Relaxed crystal structures

SrTl2Bi (P4/mmm), relaxed in r2SCAN:
{"group": "P4/mmm", "cell": {"a": 4.889, "c": 5.366}, "sites": [["Sr", "1a", 0, 0, 0], ["Bi", "1c", 0.5, 0.5, 0], ["Tl", "2e", 0, 0.5, 0.5]]}

SrTlGe (P3m1), relaxed in r2SCAN:
{"group": "P3m1", "cell": {"a": 4.587, "c": 4.805}, "sites": [["Sr", "1a", 0, 0, 0], ["Tl", "1b", "1/3", "2/3", 0.5704], ["Ge", "1c", "2/3", "1/3", 0.3932]]}

SrMgTl2 (Fm-3m), relaxed in r2SCAN:
{"group": "Fm-3m", "cell": {"a": 7.68}, "sites": [["Sr", "4a", 0, 0, 0], ["Mg", "4b", 0.5, 0.5, 0.5], ["Tl", "8c", 0.25, 0.25, 0.25]]}

LiSrTl2 (Fm-3m), relaxed in r2SCAN:
{"group": "Fm-3m", "cell": {"a": 7.622}, "sites": [["Sr", "4a", 0, 0, 0], ["Li", "4b", 0.5, 0.5, 0.5], ["Tl", "8c", 0.25, 0.25, 0.25]]}

SrYTl2 (Fm-3m), relaxed in PBEsol:
{"group": "Fm-3m", "cell": {"a": 7.736}, "sites": [["Sr", "4a", 0, 0, 0], ["Y", "4b", 0.5, 0.5, 0.5], ["Tl", "8c", 0.25, 0.25, 0.25]]}

SrScTl2 (Fm-3m), relaxed in r2SCAN:
{"group": "Fm-3m", "cell": {"a": 7.643}, "sites": [["Sr", "4a", 0, 0, 0], ["Sc", "4b", 0.5, 0.5, 0.5], ["Tl", "8c", 0.25, 0.25, 0.25]]}

SrTl2Bi (P4mm), relaxed in r2SCAN:
{"group": "P4mm", "cell": {"a": 4.813, "c": 5.677}, "sites": [["Sr", "1a", 0, 0, 0], ["Bi", "1b", 0.5, 0.5, 0.1203], ["Tl", "2c", 0.5, 0, 0.5291]]}

Sr2Tl3In3 (P-6m2), relaxed in r2SCAN:
{"group": "P-6m2", "cell": {"a": 7.277, "c": 5.151}, "sites": [["Sr", "1c", "1/3", "2/3", 0], ["Sr", "1f", "2/3", "1/3", 0.5], ["In", "3j", 0.8511, 0.1489, 0], ["Tl", "3k", 0.1582, 0.8418, 0.5]]}

Sr2Tl5In (Amm2), relaxed in PBEsol:
{"group": "Amm2", "cell": {"a": 5.324, "b": 7.351, "c": 11.778}, "sites": [["Sr", "2a", 0, 0, 0.3333], ["Sr", "2b", 0.5, 0, 0.6343], ["In", "2a", 0, 0, 0.8265], ["Tl", "4d", 0, 0.225, 0.073], ["Tl", "2b", 0.5, 0, 0.1476], ["Tl", "4e", 0.5, 0.2224, 0.8937]]}

Sr2Tl3Pb3 (P-6m2), relaxed in PBEsol:
{"group": "P-6m2", "cell": {"a": 7.047, "c": 5.537}, "sites": [["Sr", "1c", "1/3", "2/3", 0], ["Sr", "1f", "2/3", "1/3", 0.5], ["Pb", "3j", 0.8443, 0.1557, 0], ["Tl", "3k", 0.1625, 0.8375, 0.5]]}

Sr2Tl5In (Amm2), relaxed in r2SCAN:
{"group": "Amm2", "cell": {"a": 5.24, "b": 7.562, "c": 12.161}, "sites": [["Sr", "2a", 0, 0, 0.3333], ["Sr", "2b", 0.5, 0, 0.6373], ["In", "2a", 0, 0, 0.8318], ["Tl", "4d", 0, 0.2235, 0.0721], ["Tl", "2b", 0.5, 0, 0.1472], ["Tl", "4e", 0.5, 0.2219, 0.8956]]}
